Relaxed structures: Cmcm TiSi2(010) on Fm-3m TaN(100)

4 cells of TiSi2(010) on 5 of TaN(100), with [001] along [01-3]; the film is strained by −1.5% and −2.6% in the plane and +1.3% along its normal. The learned potential PET-MAD placed the film on the substrate, for up to three pairs of terminations. DFT then relaxed up to 6 Å on each side of the interface, with the rest of the substrate held and the rest of the film rigid, and the same atoms of each slab alone.

The interface (30 N, 32 Si, 30 Ta and 16 Ti atoms), relaxed in r2SCAN+rVV10:
108
Lattice="3.1032 6.2063 0 -6.2063 3.1032 0 0 0 38.4" pbc="T T F"
N -3.381 3.003 6.635
N -0.277 3.003 6.635
N -3.381 6.106 6.635
N -0.277 6.106 6.635
N 2.826 6.106 6.635
Ta -1.831 1.448 6.996
Ta -4.934 4.551 6.996
Ta -1.831 4.551 6.996
Ta 1.272 4.551 6.996
Ta -1.831 7.654 6.996
Ta -3.341 3.025 8.921
Ta -0.238 3.025 8.921
Ta -3.341 6.128 8.921
Ta -0.238 6.128 8.921
Ta 2.865 6.128 8.921
N -1.789 1.476 9.172
N -4.892 4.58 9.172
N -1.789 4.58 9.172
N 1.314 4.58 9.172
N -1.789 7.683 9.172
N -3.404 3.011 11.176
N -0.301 3.011 11.176
N -3.404 6.114 11.176
N -0.301 6.114 11.176
N 2.802 6.114 11.176
Ta -1.844 1.462 11.387
Ta -4.947 4.565 11.387
Ta -1.844 4.565 11.387
Ta 1.259 4.565 11.387
Ta -1.844 7.668 11.387
Ta 0.018 0.084 13.354
Ta -3.048 3.179 13.367
Ta 0.034 3.164 13.39
Ta -3.092 6.244 13.371
Ta 0.046 6.226 13.366
N -1.532 7.809 13.591
N -1.555 1.61 13.718
N -4.654 4.69 13.725
N -1.531 4.71 13.737
N 1.58 4.701 13.743
N 0.014 0.056 15.627
N -3.126 3.051 15.648
N -0.106 6.215 15.646
N -3.2 6.266 15.625
N -0.035 3.125 15.734
Ta -1.678 7.744 15.698
Ta -1.579 1.515 15.921
Ta -4.644 4.674 15.932
Ta -1.638 4.655 15.924
Ta 1.475 4.728 15.922
N -1.555 7.779 17.753
Ta -3.176 3.34 17.89
Ta -3.048 6.021 17.872
Ta 2.884 6.153 17.872
Ta 0.2 6.294 17.896
N -1.64 1.752 18.142
N 1.613 4.488 18.138
N -4.851 4.596 18.138
N -1.382 4.756 18.13
Ta -0.018 3.122 18.239
Si -1.571 7.776 19.676
Ti -2.286 2.241 20.243
Ti -5.37 3.96 20.231
Ti -0.888 5.375 20.228
Ti -3.966 7.102 20.232
Si -3.129 4.669 20.835
Si 1.526 6.221 20.831
Si -0.02 3.118 20.855
Si -3.975 2.943 22.163
Si -2.279 6.398 22.159
Si -0.774 1.57 22.435
Si 0.727 4.665 22.436
Ti -1.63 3.908 22.996
Ti -4.623 5.431 22.998
Ti 0.01 6.977 23.057
Ti -3.16 8.566 23.057
Si -2.352 2.346 25.021
Si -0.023 3.117 25.018
Si -5.449 3.896 25.021
Si -3.126 4.669 25.018
Si -0.805 5.441 25.02
Si 1.528 6.22 25.047
Si -3.901 6.992 25.021
Si -1.575 7.772 25.03
Ti -0.799 1.566 27.037
Ti -3.902 3.117 27.037
Ti 0.753 4.669 27.037
Ti -2.35 6.221 27.037
Si -1.575 3.893 27.674
Si -4.678 5.445 27.674
Si -0.023 6.996 27.674
Si -3.126 8.548 27.674
Si -2.351 2.34 29.31
Si -5.454 3.892 29.31
Si -0.799 5.444 29.31
Si -3.902 6.995 29.31
Ti -0.022 3.116 29.827
Ti -3.125 4.667 29.827
Ti 1.529 6.219 29.827
Ti -1.574 7.77 29.827
Si -0.792 1.565 31.871
Si -3.896 3.116 31.871
Si -1.573 3.893 31.875
Si 0.759 4.668 31.871
Si -4.676 5.444 31.875
Si -2.344 6.219 31.871
Si -0.021 6.996 31.875
Si -3.125 8.547 31.875

The strained slab of Cmcm TiSi2(010) alone (32 Si and 16 Ti atoms), relaxed in r2SCAN+rVV10:
48
Lattice="3.1032 6.2063 0 -6.2063 3.1032 0 0 0 25.6" pbc="T T F"
Si -1.771 7.724 6.733
Ti -2.614 2.265 7.47
Si -0.219 3.069 7.522
Ti -5.631 3.774 7.47
Ti -1.013 5.468 7.47
Ti -4.03 6.976 7.47
Si 1.332 6.172 7.917
Si -3.322 4.621 7.984
Si -0.955 1.598 9.429
Si -4.19 2.886 9.358
Si 0.517 4.541 9.429
Si -2.455 6.355 9.359
Ti -1.849 3.884 10.153
Ti -4.795 5.357 10.153
Ti -0.128 6.902 10.21
Ti -3.414 8.545 10.21
Si -2.545 2.297 12.167
Si -0.219 3.07 12.169
Si -5.647 3.848 12.167
Si -3.322 4.622 12.187
Si -0.997 5.394 12.167
Si 1.333 6.173 12.204
Si -4.099 6.945 12.167
Si -1.77 7.725 12.173
Ti -0.994 1.519 14.188
Ti -4.097 3.071 14.188
Ti 0.557 4.622 14.188
Ti -2.546 6.174 14.188
Si -1.77 3.846 14.825
Si -4.873 5.398 14.825
Si -0.218 6.95 14.825
Si -3.321 8.501 14.825
Si -2.546 2.294 16.461
Si -5.649 3.845 16.461
Si -0.995 5.397 16.461
Si -4.098 6.948 16.461
Ti -0.217 3.069 16.977
Ti -3.321 4.62 16.977
Ti 1.334 6.172 16.977
Ti -1.769 7.724 16.977
Si -0.988 1.518 19.022
Si -4.091 3.069 19.022
Si -1.768 3.846 19.026
Si 0.564 4.621 19.022
Si -4.871 5.397 19.026
Si -2.539 6.173 19.022
Si -0.217 6.949 19.026
Si -3.32 8.501 19.026

The interface (30 N, 32 Si, 30 Ta and 16 Ti atoms), relaxed in r2SCAN+rVV10:
108
Lattice="3.1032 6.2063 0 -6.2063 3.1032 0 0 0 40.32" pbc="T T F"
N -3.381 3.003 7.332
N -0.277 3.003 7.332
N -3.381 6.106 7.332
N -0.277 6.106 7.332
N 2.826 6.106 7.332
Ta -1.831 1.448 7.693
Ta -4.934 4.551 7.693
Ta -1.831 4.551 7.693
Ta 1.272 4.551 7.693
Ta -1.831 7.654 7.693
Ta -3.341 3.025 9.618
Ta -0.238 3.025 9.618
Ta -3.341 6.128 9.618
Ta -0.238 6.128 9.618
Ta 2.865 6.128 9.618
N -1.789 1.476 9.869
N -4.892 4.58 9.869
N -1.789 4.58 9.869
N 1.314 4.58 9.869
N -1.789 7.683 9.869
N -3.404 3.011 11.873
N -0.301 3.011 11.873
N -3.404 6.114 11.873
N -0.301 6.114 11.873
N 2.802 6.114 11.873
Ta -1.844 1.462 12.084
Ta -4.947 4.565 12.084
Ta -1.844 4.565 12.084
Ta 1.259 4.565 12.084
Ta -1.844 7.668 12.084
Ta -0.082 3.065 14.005
Ta -3.273 3.228 14.084
Ta 2.734 6.194 14.08
N -1.755 7.73 14.14
N -1.771 1.699 14.245
N -1.55 4.629 14.189
N -4.975 4.511 14.33
N 1.452 4.485 14.251
Ta -3.286 6.005 14.364
Ta -0.05 6.171 14.373
Ta -1.795 1.412 16.339
N -0.196 3.059 16.28
Ta -1.816 4.646 16.335
Ta -1.794 7.624 16.291
N -3.318 3.028 16.403
Ta -4.769 4.664 16.433
Ta 1.308 4.663 16.411
N 2.926 6.179 16.45
N -0.258 6.138 16.654
N -3.348 6.219 16.662
N -1.727 1.575 18.454
N -1.743 4.532 18.459
N 1.246 4.542 18.491
N -4.974 4.669 18.494
N -1.772 7.747 18.495
Ta -3.376 3.115 18.977
Ta -3.27 6.098 18.985
Ta 2.812 6.11 18.966
Ta -0.168 6.222 18.973
Ta -0.255 3.066 19.143
Si -1.79 7.714 20.648
Si -3.338 4.614 21.07
Si 1.32 6.167 21.057
Ti -2.611 2.274 21.649
Si -0.236 3.064 21.596
Ti -5.655 3.792 21.651
Ti -1.023 5.436 21.656
Ti -4.071 6.956 21.662
Si -4.101 3.046 23.634
Si -2.577 6.185 23.636
Si -0.251 6.932 23.634
Si -3.322 8.505 23.633
Si -1.022 1.508 23.663
Si -1.79 3.851 23.66
Si 0.551 4.62 23.664
Si -4.889 5.381 23.663
Ti -0.236 3.064 25.656
Ti -3.339 4.615 25.669
Ti 1.316 6.167 25.676
Ti -1.787 7.719 25.669
Si -2.563 2.288 26.249
Si -5.666 3.84 26.249
Si -1.012 5.391 26.249
Si -4.115 6.943 26.249
Si -1.786 3.838 27.855
Si -4.889 5.39 27.855
Si -0.234 6.942 27.855
Si -3.337 8.493 27.855
Ti -1.009 1.511 28.439
Ti -4.112 3.062 28.439
Ti 0.543 4.614 28.439
Ti -2.56 6.166 28.439
Si -0.232 3.063 30.447
Si -3.336 4.615 30.447
Si 1.319 6.167 30.447
Si -1.784 7.718 30.447
Si -2.559 2.287 30.456
Si -5.662 3.839 30.456
Si -1.008 5.39 30.456
Si -4.111 6.942 30.456
Ti -1.788 3.836 32.42
Ti -4.891 5.388 32.42
Ti -0.236 6.939 32.42
Ti -3.339 8.491 32.42
Si -1.012 1.509 33.064
Si -4.115 3.06 33.064
Si 0.54 4.612 33.064
Si -2.563 6.164 33.064

The strained slab of Cmcm TiSi2(010) alone (32 Si and 16 Ti atoms), relaxed in r2SCAN+rVV10:
48
Lattice="3.1032 6.2063 0 -6.2063 3.1032 0 0 0 25.6" pbc="T T F"
Si -0.234 3.039 6.903
Si -3.337 4.59 6.903
Si 1.318 6.142 6.903
Si -1.785 7.693 6.903
Ti -2.561 2.263 7.393
Ti -5.664 3.814 7.393
Ti -1.009 5.366 7.393
Ti -4.112 6.917 7.393
Si -1.009 1.487 9.375
Si -4.112 3.038 9.375
Si -1.785 3.814 9.377
Si 0.542 4.59 9.375
Si -4.888 5.366 9.377
Si -2.561 6.142 9.375
Si -0.234 6.917 9.377
Si -3.337 8.469 9.377
Ti -0.234 3.039 11.391
Ti -3.337 4.59 11.391
Ti 1.318 6.142 11.391
Ti -1.785 7.693 11.391
Si -2.562 2.263 12.004
Si -5.665 3.815 12.004
Si -1.01 5.366 12.004
Si -4.113 6.918 12.004
Si -1.784 3.813 13.61
Si -4.887 5.365 13.61
Si -0.233 6.917 13.61
Si -3.336 8.468 13.61
Ti -1.007 1.486 14.194
Ti -4.11 3.037 14.194
Ti 0.544 4.589 14.194
Ti -2.559 6.141 14.194
Si -2.557 2.262 16.211
Si -0.231 3.038 16.202
Si -5.661 3.814 16.211
Si -3.334 4.59 16.202
Si -1.006 5.365 16.211
Si 1.321 6.142 16.202
Si -4.109 6.917 16.211
Si -1.782 7.693 16.202
Ti -1.786 3.811 18.175
Ti -4.889 5.363 18.175
Ti -0.234 6.914 18.175
Ti -3.337 8.466 18.175
Si -1.01 1.484 18.819
Si -4.113 3.035 18.819
Si 0.541 4.587 18.819
Si -2.562 6.139 18.819

The interface (30 N, 32 Si, 30 Ta and 16 Ti atoms), relaxed in r2SCAN+rVV10:
108
Lattice="3.1032 6.2063 0 -6.2063 3.1032 0 0 0 40.32" pbc="T T F"
N -3.381 3.003 7.419
N -0.277 3.003 7.419
N -3.381 6.106 7.419
N -0.277 6.106 7.419
N 2.826 6.106 7.419
Ta -1.831 1.448 7.781
Ta -4.934 4.551 7.781
Ta -1.831 4.551 7.781
Ta 1.272 4.551 7.781
Ta -1.831 7.654 7.781
Ta -3.341 3.025 9.706
Ta -0.238 3.025 9.706
Ta -3.341 6.128 9.706
Ta -0.238 6.128 9.706
Ta 2.865 6.128 9.706
N -1.789 1.476 9.957
N -4.892 4.58 9.957
N -1.789 4.58 9.957
N 1.314 4.58 9.957
N -1.789 7.683 9.957
N -3.404 3.011 11.961
N -0.301 3.011 11.961
N -3.404 6.114 11.961
N -0.301 6.114 11.961
N 2.802 6.114 11.961
Ta -1.844 1.462 12.172
Ta -4.947 4.565 12.172
Ta -1.844 4.565 12.172
Ta 1.259 4.565 12.172
Ta -1.844 7.668 12.172
Ta -3.531 3.038 14.194
Ta -0.238 3.194 14.171
Ta -0.248 5.931 14.207
Ta 3.026 6.145 14.184
Ta -3.33 6.154 14.185
N -1.82 1.476 14.294
N -1.959 4.515 14.396
N 1.469 4.628 14.401
N -4.93 4.75 14.427
N -1.717 7.532 14.387
N -0.252 2.933 16.349
N -3.309 3.036 16.414
N -3.356 6.141 16.419
N 2.738 6.075 16.396
N -0.302 6.23 16.453
Ta -1.852 7.825 16.542
Ta -1.765 1.47 16.597
Ta -4.952 4.483 16.63
Ta 1.166 4.521 16.588
Ta -1.732 4.574 16.587
Ta -0.26 3.09 18.633
N -1.946 4.518 18.625
N -1.837 7.642 18.592
N -2.009 1.638 18.662
N 1.468 4.441 18.669
N -4.745 4.694 18.651
Ta -0.145 6.058 18.737
Ta 2.734 6.173 18.73
Ta -3.62 2.995 19.436
Ta -3.176 6.104 19.384
Si -0.212 3.029 21.344
Si -5.665 3.749 21.32
Si -0.985 5.406 21.303
Si 1.337 6.133 21.273
Si -3.326 4.58 21.523
Si -1.746 7.686 21.501
Si -2.466 2.236 21.596
Si -4.148 6.937 21.595
Ti -1.726 3.836 23.489
Ti -4.901 5.339 23.494
Ti -0.222 6.883 23.501
Ti -3.302 8.49 23.503
Si -1.008 1.487 24.126
Si -4.074 3.027 24.121
Si 0.585 4.579 24.124
Si -2.553 6.142 24.131
Si -0.213 3.034 25.718
Si -3.316 4.583 25.721
Si 1.339 6.137 25.718
Si -1.763 7.69 25.723
Ti -2.54 2.258 26.3
Ti -5.643 3.809 26.3
Ti -0.988 5.361 26.3
Ti -4.091 6.913 26.3
Si -0.988 1.482 28.288
Si -4.091 3.033 28.288
Si -1.763 3.809 28.296
Si 0.563 4.585 28.288
Si -4.867 5.361 28.296
Si -2.54 6.137 28.288
Si -0.212 6.912 28.296
Si -3.315 8.464 28.296
Ti -0.213 3.032 30.251
Ti -3.316 4.583 30.251
Ti 1.339 6.135 30.251
Ti -1.765 7.686 30.251
Si -2.541 2.258 30.984
Si -5.644 3.809 30.984
Si -0.989 5.361 30.984
Si -4.092 6.912 30.984
Si -1.766 3.811 32.74
Si -4.869 5.362 32.74
Si -0.214 6.914 32.74
Si -3.317 8.465 32.74
Ti -0.99 1.482 32.922
Ti -4.093 3.034 32.922
Ti 0.562 4.585 32.922
Ti -2.541 6.137 32.922

The strained slab of Cmcm TiSi2(010) alone (32 Si and 16 Ti atoms), relaxed in r2SCAN+rVV10:
48
Lattice="3.1032 6.2063 0 -6.2063 3.1032 0 0 0 25.6" pbc="T T F"
Si -2.569 2.222 6.965
Si -0.241 2.997 7.01
Si -5.672 3.773 6.965
Si -3.345 4.549 7.01
Si -1.018 5.325 6.965
Si 1.31 6.1 7.01
Si -4.121 6.876 6.965
Si -1.793 7.652 7.01
Ti -1.793 3.773 9.156
Ti -4.896 5.324 9.156
Ti -0.241 6.876 9.156
Ti -3.345 8.428 9.156
Si -1.017 1.445 9.603
Si -4.121 2.997 9.603
Si 0.534 4.548 9.603
Si -2.569 6.1 9.603
Si -0.241 2.998 11.251
Si -3.344 4.55 11.251
Si 1.311 6.102 11.251
Si -1.792 7.653 11.251
Ti -2.568 2.223 11.906
Ti -5.671 3.774 11.906
Ti -1.016 5.326 11.906
Ti -4.12 6.877 11.906
Si -1.016 1.447 13.895
Si -4.12 2.998 13.895
Si -1.792 3.774 13.902
Si 0.535 4.55 13.895
Si -4.895 5.325 13.902
Si -2.568 6.101 13.895
Si -0.24 6.877 13.902
Si -3.344 8.429 13.902
Ti -0.242 2.996 15.857
Ti -3.345 4.548 15.857
Ti 1.31 6.1 15.857
Ti -1.793 7.651 15.857
Si -2.569 2.222 16.59
Si -5.672 3.774 16.59
Si -1.018 5.325 16.59
Si -4.121 6.877 16.59
Si -1.794 3.775 18.346
Si -4.897 5.327 18.346
Si -0.243 6.878 18.346
Si -3.346 8.43 18.346
Ti -1.018 1.447 18.529
Ti -4.121 2.999 18.529
Ti 0.533 4.55 18.529
Ti -2.57 6.102 18.529
